Relaxed structures: R-3m LaCuO2(01-12) on Cmcm BaCu4S3(011)

3 cells of LaCuO2(01-12) on 1 of BaCu4S3(011), with [2-1-10] along [100]; the film is strained by +2.5% and −3.8% in the plane and +1.2% along its normal. The learned potential PET-MAD placed the film on the substrate, for up to three pairs of terminations. DFT then relaxed up to 6 Å on each side of the interface, with the rest of the substrate held and the rest of the film rigid, and the same atoms of each slab alone.

The interface (12 Ba, 66 Cu, 18 La, 36 O and 36 S atoms), relaxed in r2SCAN+rVV10:
168
Lattice="3.9271 0 0 0 17.4727 0 0 0 56" pbc="T T F"
S 1.961 13.079 7.117
Cu 1.958 15.527 7.14
S 3.926 16.684 7.061
Cu 3.924 14.066 7.237
S 0.043 3.868 7.528
Cu 0.033 6.077 7.717
Cu 2.007 4.534 8.259
Ba 1.966 1.136 8.582
S 0.027 7.955 8.78
Ba 1.986 10.475 8.899
Cu 1.956 13.907 9.245
Cu 0.002 15.836 9.199
Cu 1.991 6.909 9.388
Cu 0.062 4.926 9.843
S 0.017 12.422 10.306
S 1.965 15.871 10.348
S 0.005 1.511 11.01
S 2.015 5.187 11.091
Cu 1.98 12.669 11.559
Cu 3.885 3.587 11.81
Cu 0.01 10.682 11.796
S 1.973 9.51 11.933
Cu 1.964 1.686 12.139
Ba 0 7.228 12.696
Ba 0 16.042 12.751
Cu 1.964 4.112 13.308
S 1.964 13.684 13.543
Cu 0 12.591 13.671
Cu 0 2.18 13.781
Cu 1.964 10.878 13.754
S 1.964 0.769 14.305
S 0 4.357 14.38
S 1.964 7.269 15.183
S 0 10.856 15.259
Cu 0 0.747 15.809
Cu 1.964 9.445 15.782
Cu 1.964 16.507 15.892
S 0 15.414 16.02
Cu 0 7.514 16.256
Ba 1.964 13.056 16.813
Ba 1.964 4.397 16.868
Cu 0 9.939 17.425
S 0 2.039 17.66
Cu 1.964 0.946 17.788
Cu 1.964 8.008 17.898
Cu 0 16.706 17.871
S 0 6.597 18.422
S 1.964 10.184 18.498
S 0 13.096 19.3
S 1.964 16.683 19.376
Cu 1.964 6.575 19.927
Cu 0 15.273 19.899
Cu 0 4.862 20.01
S 1.964 3.768 20.137
Cu 1.964 13.341 20.373
Ba 0 1.411 20.93
Ba 0 10.225 20.985
Cu 1.964 15.767 21.542
S 1.964 7.867 21.778
Cu 0 6.774 21.905
Cu 1.964 5.06 21.988
Cu 0 13.835 22.015
S 1.964 12.425 22.539
S 0 16.012 22.615
S 1.964 1.451 23.417
S 0 5.038 23.493
Cu 1.964 3.627 24.017
Cu 0 12.402 24.044
Cu 1.964 10.689 24.127
S 0 9.596 24.254
Cu 0 1.696 24.49
Ba 1.964 7.238 25.047
Ba 1.964 16.052 25.102
Cu 0.016 4.075 25.568
S 0.003 13.831 25.888
Cu 1.96 12.698 25.985
Cu 1.835 2.105 26.051
Cu 0.123 10.721 26.22
S 1.989 4.267 26.575
S 0.144 0.552 26.804
S 2.067 10.934 27.426
S 0.014 7.097 27.505
Cu 2.16 0.744 28.029
Cu 1.981 7.045 28.722
Cu 0.075 16.513 28.772
Ba 0.026 4.229 28.92
Cu 0.023 8.566 29.079
Ba 0.066 12.883 29.12
S 2.037 15.406 29.384
Cu 1.99 10.047 29.495
S 1.998 2.009 29.963
Cu 2.011 17.317 30.356
S 0.03 10.112 30.597
S 1.987 5.798 30.66
Cu 0.04 1.347 30.852
Cu 0.023 6.736 31.147
O 0.04 13.47 31.755
La 2 14.573 32.725
O 0.03 1.831 32.769
Cu 0.032 11.977 32.785
O 0.024 7.809 32.85
La 1.988 9.105 32.896
Cu 0.031 0.069 33.043
La 1.993 3.215 32.975
O 0.034 15.827 33.507
Cu 0.026 6.173 33.602
O 0.029 4.385 33.758
O 0.024 10.493 33.788
O 1.995 14.348 35.094
O 1.988 8.625 35.233
O 1.991 2.733 35.281
Cu 1.992 1.06 35.94
Cu 1.988 6.924 35.86
Cu 1.991 12.755 35.923
La 0.025 9.843 36.034
La 0.03 15.577 35.971
La 0.027 3.999 36.086
O 1.99 5.338 36.729
O 1.992 16.887 36.652
O 1.988 11.179 36.758
O 0.028 3.841 38.452
O 0.028 9.665 38.452
O 0.028 15.489 38.452
Cu 0.026 2.196 39.149
La 1.99 5.105 39.149
Cu 0.026 8.021 39.149
La 1.99 10.929 39.149
Cu 0.026 13.845 39.149
La 1.99 16.753 39.149
O 0.026 0.548 39.843
O 0.026 6.373 39.843
O 0.026 12.197 39.843
O 1.991 5.007 41.579
O 1.991 10.832 41.579
O 1.991 16.656 41.579
La 0.027 0.447 42.275
Cu 1.989 3.363 42.275
La 0.027 6.271 42.275
Cu 1.989 9.187 42.275
La 0.027 12.096 42.275
Cu 1.989 15.011 42.275
O 1.99 1.715 42.969
O 1.99 7.539 42.969
O 1.99 13.364 42.969
O 0.027 0.285 44.682
O 0.027 6.11 44.682
O 0.027 11.934 44.682
La 1.988 1.544 45.394
Cu 0.026 4.48 45.412
La 1.988 7.369 45.394
Cu 0.026 10.304 45.412
La 1.988 13.193 45.394
Cu 0.026 16.128 45.412
O 0.027 2.837 46.13
O 0.027 8.662 46.13
O 0.027 14.486 46.13
O 1.991 1.339 47.756
O 1.991 7.163 47.756
O 1.991 12.987 47.756
Cu 1.991 5.484 48.348
Cu 1.991 11.308 48.348
Cu 1.991 17.132 48.348
La 0.027 2.722 48.459
La 0.027 8.546 48.459
La 0.027 14.37 48.459
O 1.991 3.839 49.021
O 1.991 9.664 49.021
O 1.991 15.488 49.021

The strained slab of R-3m LaCuO2(01-12) alone (18 Cu, 18 La and 36 O atoms), relaxed in r2SCAN+rVV10:
72
Lattice="3.9271 0 0 0 17.4727 0 0 0 30.24" pbc="T T F"
O 3.926 1.817 6.771
O 3.926 7.642 6.771
O 3.924 13.466 6.771
Cu 3.925 0.174 7.446
La 1.962 2.942 7.359
Cu 3.926 5.998 7.446
La 1.962 8.767 7.359
Cu 3.925 11.823 7.446
La 1.96 14.591 7.359
O 3.925 4.325 8.052
O 3.926 10.149 8.052
O 3.923 15.973 8.052
O 1.961 2.79 9.684
O 1.961 8.614 9.684
O 1.96 14.438 9.684
Cu 1.961 1.154 10.4
La 3.923 4.091 10.43
Cu 1.961 6.978 10.4
La 3.924 9.915 10.43
Cu 1.96 12.802 10.4
La 3.922 15.74 10.43
O 1.96 5.357 11.14
O 1.96 11.181 11.14
O 1.959 17.006 11.14
O 3.922 3.903 12.864
O 3.922 9.728 12.864
O 3.922 15.552 12.864
Cu 3.92 2.259 13.561
La 1.958 5.168 13.561
Cu 3.92 8.083 13.561
La 1.958 10.992 13.561
Cu 3.92 13.908 13.561
La 1.958 16.816 13.561
O 3.921 0.611 14.254
O 3.921 6.435 14.254
O 3.921 12.26 14.254
O 1.959 5.07 15.99
O 1.959 10.894 15.99
O 1.959 16.719 15.99
La 3.921 0.51 16.687
Cu 1.956 3.426 16.687
La 3.921 6.334 16.687
Cu 1.956 9.25 16.687
La 3.921 12.159 16.687
Cu 1.956 15.074 16.687
O 1.957 1.778 17.381
O 1.957 7.602 17.381
O 1.957 13.426 17.381
O 3.922 0.348 19.093
O 3.922 6.172 19.093
O 3.922 11.997 19.093
La 1.956 1.607 19.806
Cu 3.92 4.542 19.823
La 1.956 7.431 19.806
Cu 3.92 10.367 19.823
La 1.956 13.256 19.806
Cu 3.92 16.191 19.823
O 3.922 2.9 20.542
O 3.922 8.724 20.542
O 3.922 14.548 20.542
O 1.958 1.402 22.167
O 1.958 7.226 22.167
O 1.958 13.05 22.167
Cu 1.958 5.546 22.76
Cu 1.958 11.371 22.76
Cu 1.958 17.195 22.76
La 3.921 2.785 22.871
La 3.921 8.609 22.871
La 3.921 14.433 22.871
O 1.959 3.902 23.433
O 1.959 9.726 23.433
O 1.959 15.55 23.433
